Relaxed point defects in VReSi4 (P21/m)

Each is one defect in a periodic cell, named by the atoms that it adds and removes. Nearby atoms may have rearranged, and its site needn't be the most stable one. Unless it was free, the lattice is the bulk crystal's, which may come from another functional.

One interstitial H atom (HRe4Si16V4), relaxed in r2SCAN with the lattice free:
25
Lattice="0 6.5678 0 0.0205 16.4195 -8.1761 -5.9972 32.8389 -8.1925" pbc="T T T"
Si -5.547 48.449 -15.274
Si -5.547 51.704 -15.274
V -4.497 40.225 -13.676
V -4.479 43.509 -13.677
Si -5.195 38.575 -11.993
Si -5.195 41.875 -11.993
Si -3.389 33.657 -11.347
Si -3.334 36.941 -11.314
H -1.722 27.09 -10.2
Re -4.471 32.011 -9.584
Re -4.471 35.304 -9.584
Si -2.166 25.424 -8.541
Si -2.166 28.756 -8.541
Si -3.822 27.09 -7.824
Si -3.832 30.374 -7.804
Re -1.509 20.522 -6.805
Re -1.512 23.806 -6.79
Si -2.646 18.877 -5.064
Si -2.646 22.167 -5.064
Si -0.797 13.954 -4.392
Si -0.785 17.238 -4.412
V -1.499 12.304 -2.688
V -1.499 15.605 -2.688
Si -0.424 7.386 -1.078
Si -0.348 4.102 -0.961
